Relaxed crystal structures

RhInSb2 (P63/mmc), relaxed in r2SCAN+rVV10:
{"group": "P6_3/mmc", "cell": {"a": 3.739, "c": 15.661}, "sites": [["Rh", "2a", 0, 0, 0], ["In", "2c", "1/3", "2/3", 0.25], ["Sb", "4f", "1/3", "2/3", 0.5977]]}

RhInSb2 (Cmce), relaxed in r2SCAN+rVV10:
{"group": "Cmce", "cell": {"a": 16.982, "b": 6.418, "c": 6.425}, "sites": [["Rh", "8d", 0.0918, 0, 0], ["In", "8f", 0, 0.168, 0.3323], ["Sb", "16g", 0.1655, 0.3365, 0.1687]]}

RhInSb2 (P21/c), relaxed in r2SCAN+rVV10:
{"group": "P2_1/c", "cell": {"a": 8.931, "b": 6.623, "c": 6.68, "beta": 104.61}, "sites": [["Rh", "4e", 0.3484, -0.0058, 0.3357], ["Sb", "4e", 0.3852, 0.3558, 0.2042], ["Sb", "4e", 0.2623, 0.637, 0.4509], ["In", "4e", 0.0531, 0.0656, 0.3143]]}

RhInSb2 (P21/c), relaxed in r2SCAN+rVV10:
{"group": "P2_1/c", "cell": {"a": 41.974, "b": 6.602, "c": 6.71, "beta": 91.67}, "sites": [["Rh", "4e", 0.1851, -0.0049, 0.2021], ["Rh", "4e", 0.249, 0.0013, 0.4415], ["Rh", "4e", 0.326, -0.0003, 0.7935], ["Rh", "4e", 0.3908, 0.0001, 0.0316], ["Rh", "4e", 0.4676, -0.0002, 0.3811], ["Sb", "4e", 0.1933, 0.3568, 0.0566], ["Sb", "4e", 0.1685, 0.6351, 0.3405], ["Sb", "4e", 0.2394, 0.6397, 0.5831], ["Sb", "4e", 0.266, 0.3637, 0.3049], ["Sb", "4e", 0.3363, 0.3614, 0.6515], ["Sb", "4e", 0.3089, 0.6356, 0.929], ["Sb", "4e", 0.3804, 0.6382, 0.1734], ["Sb", "4e", 0.4078, 0.3638, 0.8963], ["Sb", "4e", 0.478, 0.3618, 0.2394], ["Sb", "4e", 0.4506, 0.6363, 0.5164], ["In", "4e", 0.1236, 0.0547, 0.2659], ["In", "4e", 0.1006, 0.5923, 0.2239], ["In", "4e", 0.0703, 0.2652, 0.5019], ["In", "4e", 0.0447, 0.7091, 0.4912], ["In", "4e", 0.0131, 0.0973, 0.2862]]}

RhInSb2 (Immm), relaxed in r2SCAN+rVV10:
{"group": "Immm", "cell": {"a": 9.344, "b": 9.16, "c": 9.564}, "sites": [["Rh", "8k", 0.25, 0.25, 0.25], ["Sb", "8l", 0, 0.338, 0.156], ["Sb", "8m", 0.1533, 0, 0.3411], ["In", "8n", 0.3145, 0.1647, 0]]}

RhInSb2 (P21/c), relaxed in r2SCAN+rVV10:
{"group": "P2_1/c", "cell": {"a": 9.486, "b": 6.364, "c": 6.376, "beta": 109.04}, "sites": [["Rh", "4e", 0.3211, -0.0126, 0.1649], ["In", "4e", 0.1609, 0.3289, 0.257], ["Sb", "4e", 0.1627, 0.6708, 0.9162], ["Sb", "4e", 0.492, 0.2519, 0.4983]]}

RhInSb2 (Cmce), relaxed in r2SCAN+rVV10:
{"group": "Cmce", "cell": {"a": 17.511, "b": 6.432, "c": 6.42}, "sites": [["Rh", "8d", 0.1462, 0, 0], ["In", "8e", 0.25, 0.2334, 0.25], ["Sb", "16g", 0.0843, 0.16, 0.6602]]}

RhInSb2 (P1), relaxed in r2SCAN+rVV10:
{"group": "P1", "cell": {"a": 44.482, "b": 6.571, "c": 6.665, "alpha": 89.94, "beta": 89.88, "gamma": 88.76}, "sites": [["Rh", "1a", 0.0366, 0.991, 0.161], ["Rh", "1a", 0.0362, 0.5025, 0.6605], ["Sb", "1a", 0.0454, 0.3489, 0.0103], ["Sb", "1a", 0.0434, 0.1399, 0.5124], ["Sb", "1a", 0.0241, 0.631, 0.2965], ["Sb", "1a", 0.0219, 0.8602, 0.8053], ["Rh", "1a", 0.0969, 0.9912, 0.3868], ["Rh", "1a", 0.0978, 0.4861, 0.8848], ["Sb", "1a", 0.0879, 0.6299, 0.5301], ["Sb", "1a", 0.0881, 0.8498, 0.0295], ["Sb", "1a", 0.1133, 0.3503, 0.2466], ["Sb", "1a", 0.1135, 0.1221, 0.7458], ["Rh", "1a", 0.1702, 0.9774, 0.7228], ["Rh", "1a", 0.17, 0.479, 0.2232], ["Sb", "1a", 0.18, 0.3382, 0.5795], ["Sb", "1a", 0.1798, 0.1154, 0.0796], ["Sb", "1a", 0.1539, 0.6161, 0.8606], ["Sb", "1a", 0.1535, 0.8451, 0.3617], ["Rh", "1a", 0.2314, 0.97, 0.949], ["Rh", "1a", 0.2315, 0.469, 0.4487], ["Sb", "1a", 0.2213, 0.6093, 0.092], ["Sb", "1a", 0.2215, 0.8324, 0.5918], ["Sb", "1a", 0.2476, 0.3311, 0.8106], ["Sb", "1a", 0.2476, 0.1035, 0.3102], ["Rh", "1a", 0.3042, 0.9587, 0.2839], ["Rh", "1a", 0.3041, 0.4596, 0.7839], ["Sb", "1a", 0.314, 0.3196, 0.1409], ["Sb", "1a", 0.314, 0.0959, 0.6409], ["Sb", "1a", 0.2878, 0.5979, 0.4222], ["Sb", "1a", 0.2878, 0.8251, 0.9224], ["Rh", "1a", 0.3655, 0.951, 0.5097], ["Rh", "1a", 0.3654, 0.4496, 0.0094], ["Sb", "1a", 0.3554, 0.5902, 0.6524], ["Sb", "1a", 0.3555, 0.8133, 0.1526], ["Sb", "1a", 0.3816, 0.3123, 0.3712], ["Sb", "1a", 0.3817, 0.084, 0.871], ["Rh", "1a", 0.4383, 0.9386, 0.8464], ["Rh", "1a", 0.4381, 0.4412, 0.3467], ["Sb", "1a", 0.4479, 0.2987, 0.7029], ["Sb", "1a", 0.4478, 0.078, 0.2044], ["Sb", "1a", 0.4218, 0.5784, 0.9847], ["Sb", "1a", 0.4219, 0.8059, 0.4861], ["Rh", "1a", 0.4989, 0.9372, 0.0736], ["Rh", "1a", 0.4992, 0.4269, 0.5712], ["Sb", "1a", 0.4895, 0.5729, 0.2125], ["Sb", "1a", 0.4906, 0.7906, 0.7182], ["Sb", "1a", 0.5159, 0.2934, 0.9294], ["Sb", "1a", 0.5157, 0.0603, 0.4352], ["In", "1a", 0.5568, 0.8483, 1.049], ["In", "1a", 0.5543, 0.5219, 0.4497], ["In", "1a", 0.5771, 0.4082, 0.0333], ["In", "1a", 0.5777, 1.0259, 0.6252], ["Sb", "1a", 0.6089, 0.0737, 0.2195], ["Sb", "1a", 0.6082, 0.5912, 0.7009], ["In", "1a", 0.6468, 0.8413, 0.9499], ["In", "1a", 0.647, 0.3392, 0.4527], ["Sb", "1a", 0.6836, 0.0798, 0.6975], ["Sb", "1a", 0.6832, 0.5781, 0.1936], ["In", "1a", 0.7198, 0.3221, 0.9479], ["In", "1a", 0.7189, 0.8212, 0.4466], ["Sb", "1a", 0.756, 0.0636, 0.1971], ["Sb", "1a", 0.756, 0.5689, 0.6957], ["In", "1a", 0.7932, 0.8118, 0.9451], ["In", "1a", 0.7923, 0.3124, 0.4444], ["Sb", "1a", 0.8342, 0.0594, 0.6923], ["Sb", "1a", 0.8344, 0.5517, 0.198], ["In", "1a", 0.8414, 0.0503, 0.1916], ["In", "1a", 0.8414, 0.5544, 0.7015], ["Rh", "1a", 0.869, 0.2994, 0.9475], ["Rh", "1a", 0.8676, 0.7985, 0.4468], ["In", "1a", 0.9009, 0.628, 0.1134], ["In", "1a", 0.9066, 0.1045, 0.2567], ["In", "1a", 0.9004, 0.9635, 0.7773], ["In", "1a", 0.9069, 0.4849, 0.6387], ["Rh", "1a", 0.9362, 0.2872, 0.9484], ["Rh", "1a", 0.9345, 0.7905, 0.4447], ["In", "1a", 0.9641, 0.524, 0.2106], ["In", "1a", 0.9643, 1.0281, 0.693], ["In", "1a", 0.9752, 0.0418, 0.2008], ["In", "1a", 0.9749, 0.5076, 0.7033]]}

RhSb3 (Im-3), no spin, relaxed in r2SCAN+rVV10:
{"group": "Im-3", "cell": {"a": 9.276}, "sites": [["Rh", "8c", 0.25, 0.25, 0.25], ["Sb", "24g", 0, 0.1543, 0.3396]]}

RhInSb2 (C2/c), relaxed in r2SCAN+rVV10:
{"group": "C2/c", "cell": {"a": 17.241, "b": 6.642, "c": 6.65, "beta": 94.97}, "sites": [["Rh", "8f", 0.1746, 0.2416, 0.097], ["In", "8f", 0.0248, 0.2896, 0.9811], ["Sb", "8f", 0.1286, 0.1149, 0.4433], ["Sb", "8f", 0.1922, 0.3967, 0.7442]]}
